Relaxed structures: P63mc MgTe(11-20) on P42/nmc ZrO2(001)

2 cells of MgTe(11-20) on 9 of ZrO2(001), with [1-10-1] along [100]; the film is strained by +2.6% and −3.3% in the plane and +0.6% along its normal. The learned potential PET-MAD placed the film on the substrate, for up to three pairs of terminations. DFT then relaxed up to 6 Å on each side of the interface, with the rest of the substrate held and the rest of the film rigid, and the same atoms of each slab alone.

The strained slab of P63mc MgTe(11-20) alone (32 Mg and 32 Te atoms), relaxed in r2SCAN+rVV10:
64
Lattice="10.7875 0 0 0 10.7875 0 0 0 30.24" pbc="T T F"
Te 9.554 0.868 6.921
Te 3.516 1.506 6.921
Te 4.161 6.262 6.92
Te 8.909 6.9 6.922
Mg 1.274 0.157 7.655
Mg 2.811 4.019 7.658
Mg 6.668 5.551 7.654
Mg 8.204 9.412 7.657
Mg 4.902 1.349 9.304
Mg 9.396 2.248 9.309
Mg 10.297 6.743 9.304
Mg 4.002 7.642 9.309
Te 6.862 3.412 9.412
Te 0.672 4.205 9.416
Te 1.467 8.806 9.412
Te 6.066 9.599 9.416
Te 9.567 0.697 11.66
Te 3.36 1.513 11.662
Mg 2.234 4.054 11.723
Mg 6.715 4.969 11.724
Te 4.174 6.091 11.661
Te 8.754 6.906 11.662
Mg 7.628 9.448 11.723
Mg 1.321 10.363 11.724
Mg 4.906 1.349 13.979
Mg 9.407 2.241 13.977
Te 6.87 3.357 13.979
Te 0.626 4.208 13.979
Mg 10.3 6.743 13.979
Mg 4.013 7.635 13.977
Te 1.477 8.751 13.979
Te 6.02 9.602 13.979
Te 9.567 0.66 16.269
Te 3.323 1.511 16.269
Mg 2.209 4.046 16.269
Mg 6.71 4.938 16.267
Te 4.174 6.054 16.269
Te 8.717 6.905 16.269
Mg 7.603 9.44 16.269
Mg 1.316 10.332 16.267
Mg 4.906 1.349 18.559
Mg 9.407 2.241 18.557
Te 6.87 3.357 18.558
Te 0.626 4.208 18.559
Mg 10.3 6.743 18.559
Mg 4.013 7.635 18.557
Te 1.477 8.751 18.558
Te 6.02 9.602 18.559
Te 3.329 1.486 20.846
Te 8.722 6.88 20.846
Te 9.539 0.672 20.85
Mg 2.159 4.025 20.922
Mg 6.681 4.897 20.917
Te 4.145 6.066 20.85
Mg 7.553 9.418 20.922
Mg 1.288 10.29 20.917
Mg 5.468 1.294 22.601
Mg 9.338 2.816 22.602
Mg 0.074 6.688 22.601
Mg 3.944 8.209 22.602
Te 6.829 3.537 23.32
Te 0.792 4.177 23.316
Te 1.435 8.931 23.32
Te 6.186 9.571 23.316
